Relaxed structures: I4/mcm BaTe2(101) on I-4 ZnGa2Se4(100)

3 cells of BaTe2(101) on 2 of ZnGa2Se4(100), with [10-1] along [010]; the film is strained by +0.6% and −3.6% in the plane and +1.1% along its normal. The learned potential PET-MAD placed the film on the substrate, for up to three pairs of terminations. DFT then relaxed up to 6 Å on each side of the interface, with the rest of the substrate held and the rest of the film rigid, and the same atoms of each slab alone.

The interface (24 Ba, 28 Ga, 56 Se, 48 Te and 14 Zn atoms), relaxed in r2SCAN+rVV10:
170
Lattice="-11.0653 0 0 -5.5327 -10.8763 0 0 0 56" pbc="T T F"
Se -15.15 -9.607 6.804
Se -9.617 -9.607 6.804
Se -12.49 -6.715 6.906
Se -6.957 -6.715 6.906
Ga -13.863 -8.227 8.152
Ga -8.33 -8.227 8.152
Zn -16.267 -10.447 8.641
Zn -10.734 -10.447 8.641
Ga -11.4 -5.864 8.732
Ga -5.868 -5.864 8.732
Se -12.488 -3.959 9.672
Se -6.955 -3.959 9.672
Se -9.601 -1.45 9.717
Se -4.068 -1.45 9.717
Se -12.474 -9.381 9.873
Se -6.941 -9.381 9.873
Se -9.66 -6.932 9.862
Se -4.128 -6.932 9.862
Zn -8.308 -5.392 11.184
Zn -2.775 -5.392 11.184
Ga -11.051 -2.704 11.186
Ga -5.518 -2.704 11.186
Ga -8.28 -0.016 11.168
Ga -2.747 -0.016 11.168
Se -15.261 -9.45 12.483
Se -9.728 -9.45 12.483
Se -12.369 -6.866 12.511
Se -6.837 -6.866 12.511
Se -7.004 -1.449 12.622
Se -1.472 -1.449 12.622
Se -9.628 -3.989 12.656
Se -4.096 -3.989 12.656
Ga -13.832 -8.157 13.951
Ga -8.299 -8.157 13.951
Ga -11.065 -5.438 13.951
Ga -5.533 -5.438 13.951
Zn -5.533 0 13.951
Zn 0 0 13.951
Se -12.502 -3.989 15.246
Se -6.97 -3.989 15.246
Se -9.594 -1.449 15.28
Se -4.061 -1.449 15.28
Se -12.395 -9.427 15.423
Se -6.862 -9.427 15.423
Se -9.771 -6.887 15.388
Se -4.238 -6.887 15.388
Zn -8.299 -5.438 16.718
Zn -2.766 -5.438 16.718
Ga -11.065 -2.719 16.718
Ga -5.533 -2.719 16.718
Ga -8.299 0 16.718
Ga -2.766 0 16.718
Se -15.269 -9.427 18.012
Se -9.736 -9.427 18.012
Se -12.36 -6.887 18.047
Se -6.828 -6.887 18.047
Se -9.628 -3.989 18.189
Se -4.096 -3.989 18.189
Se -7.004 -1.449 18.155
Se -1.472 -1.449 18.155
Ga -13.832 -8.157 19.484
Ga -8.299 -8.157 19.484
Ga -11.065 -5.438 19.484
Ga -5.533 -5.438 19.484
Zn -5.533 0 19.484
Zn 0 0 19.484
Se -12.508 -3.971 20.752
Se -6.957 -3.977 20.786
Se -9.618 -1.489 20.793
Se -4.061 -1.443 20.805
Se -9.728 -6.852 20.93
Se -4.255 -6.88 20.917
Se -12.429 -9.475 20.951
Se -6.844 -9.421 20.955
Zn -2.883 -5.314 22.22
Ga -11.094 -2.73 22.248
Ga -8.391 -0.02 22.24
Ga -2.709 -0.048 22.232
Zn -8.207 -5.433 22.297
Ga -5.516 -2.706 22.259
Se -12.451 -6.927 23.314
Se -15.322 -9.427 23.526
Se -9.559 -9.371 23.509
Se -7.044 -1.463 23.684
Se -1.444 -1.469 23.717
Se -6.741 -6.705 23.778
Se -9.645 -3.977 23.773
Se -4.106 -3.9 23.775
Zn -11.384 -10.455 24.545
Ga -10.808 -5.873 24.558
Ga -13.808 -8.147 24.951
Zn -16.585 -10.873 25.081
Ga -8.124 -8.149 25.13
Ga -5.495 -5.241 25.339
Se -12.524 -9.567 26.39
Se -9.793 -6.912 26.362
Se -3.824 -6.6 26.366
Se -7.06 -9.678 26.554
Te -9.676 -1.259 26.914
Te -6.107 -3.699 27.327
Te -11.874 -2.413 28.184
Ba -3.808 -0.725 28.152
Ba -15.19 -8.975 28.468
Ba -9.268 -4.556 28.574
Te -12.234 -6.615 28.829
Te -6.946 -7.091 29.298
Te -6.878 -0.023 29.64
Te -7.872 -9.347 30.676
Te -13.004 -4.907 30.854
Te -7.842 -2.237 30.963
Ba -5.47 -4.763 31.325
Ba -11.2 -1.22 31.435
Ba -11.194 -8.25 31.576
Te -3.443 -1.988 31.936
Te -14.473 -9.281 32.03
Te -8.819 -5.599 32.051
Te -4.511 -7.315 33.682
Te -10.044 -3.69 33.682
Te -4.511 -0.064 33.682
Ba -7.792 -8.277 34.287
Ba -13.325 -4.651 34.287
Ba -7.792 -1.026 34.287
Te -11.065 -7.314 34.926
Te -5.532 -3.688 34.926
Te -11.065 -0.063 34.926
Te -12.249 -9.271 36.502
Te -6.717 -5.645 36.502
Te -1.184 -2.02 36.502
Ba -4.457 -8.308 37.145
Ba -9.99 -4.682 37.145
Ba -4.457 -1.057 37.145
Te -7.743 -9.265 37.749
Te -13.276 -5.639 37.749
Te -7.743 -2.014 37.749
Te -8.869 -7.315 39.357
Te -3.337 -3.69 39.357
Te -8.869 -0.064 39.357
Ba -12.15 -8.277 39.962
Ba -6.617 -4.651 39.962
Ba -1.085 -1.026 39.962
Te -4.357 -7.314 40.601
Te -9.89 -3.688 40.601
Te -4.357 -0.063 40.601
Te -5.542 -9.271 42.177
Te -11.074 -5.645 42.177
Te -5.542 -2.02 42.177
Ba -8.815 -8.308 42.819
Ba -3.282 -4.682 42.819
Ba -8.815 -1.057 42.819
Te -12.101 -9.265 43.424
Te -6.568 -5.639 43.424
Te -1.036 -2.014 43.424
Te -13.239 -7.314 45.056
Te -7.706 -3.688 45.056
Te -2.173 -0.063 45.056
Ba -5.484 -8.26 45.696
Ba -11.017 -4.635 45.696
Ba -5.484 -1.009 45.696
Te -8.827 -7.346 46.157
Te -3.295 -3.721 46.157
Te -8.827 -0.096 46.157
Te -9.699 -9.469 48.05
Te -4.167 -5.843 48.05
Te -9.699 -2.218 48.05
Ba -13.132 -8.782 48.464
Ba -7.6 -5.157 48.464
Ba -2.067 -1.531 48.464
Te -5.566 -8.19 49.186
Te -11.099 -4.565 49.186
Te -5.566 -0.939 49.186

The strained slab of I4/mcm BaTe2(101) alone (24 Ba and 48 Te atoms), relaxed in r2SCAN+rVV10:
72
Lattice="-11.0653 0 0 -5.5327 -10.8763 0 0 0 34.56" pbc="T T F"
Te -11.37 -0.727 6.618
Te -10.997 -8.134 6.843
Te -6.351 -5.739 7.001
Te -6.688 -8.578 7.247
Ba -3.718 -0.324 7.337
Ba -14.365 -7.864 7.444
Ba -9.766 -5.012 7.669
Te -12.653 -3.156 7.659
Te -12.549 -10.874 8.155
Te -13.242 -5.492 9.625
Te -7.987 -2.258 9.57
Te -7.807 -9.186 9.734
Ba -11.202 -1.103 10.137
Ba -5.603 -4.743 10.235
Ba -11.244 -8.351 10.295
Te -14.518 -9.262 10.781
Te -3.453 -2.032 10.802
Te -8.912 -5.755 10.983
Te -4.537 -7.323 12.467
Te -10.07 -3.698 12.467
Te -4.537 -0.072 12.467
Ba -7.818 -8.285 13.071
Ba -13.351 -4.66 13.071
Ba -7.818 -1.034 13.071
Te -11.09 -7.322 13.711
Te -5.558 -3.697 13.711
Te -11.09 -0.071 13.711
Te -12.275 -9.279 15.286
Te -6.742 -5.654 15.286
Te -1.209 -2.028 15.286
Ba -4.483 -8.316 15.929
Ba -10.015 -4.691 15.929
Ba -4.483 -1.065 15.929
Te -7.769 -9.273 16.534
Te -13.301 -5.648 16.534
Te -7.769 -2.022 16.534
Te -8.895 -7.323 18.142
Te -3.362 -3.698 18.142
Te -8.895 -0.072 18.142
Ba -12.176 -8.285 18.746
Ba -6.643 -4.66 18.746
Ba -1.11 -1.034 18.746
Te -4.383 -7.322 19.385
Te -9.915 -3.697 19.385
Te -4.383 -0.071 19.385
Te -5.567 -9.279 20.961
Te -11.1 -5.654 20.961
Te -5.567 -2.028 20.961
Ba -8.841 -8.316 21.604
Ba -3.308 -4.691 21.604
Ba -8.841 -1.065 21.604
Te -12.126 -9.273 22.209
Te -6.594 -5.648 22.209
Te -1.061 -2.022 22.209
Te -13.264 -7.322 23.841
Te -7.732 -3.697 23.841
Te -2.199 -0.071 23.841
Ba -5.51 -8.268 24.481
Ba -11.043 -4.643 24.481
Ba -5.51 -1.017 24.481
Te -8.853 -7.354 24.941
Te -3.32 -3.729 24.941
Te -8.853 -0.104 24.941
Te -9.725 -9.477 26.834
Te -4.192 -5.851 26.834
Te -9.725 -2.226 26.834
Ba -13.158 -8.79 27.248
Ba -7.625 -5.165 27.248
Ba -2.092 -1.539 27.248
Te -5.592 -8.198 27.97
Te -11.125 -4.573 27.97
Te -5.592 -0.948 27.97
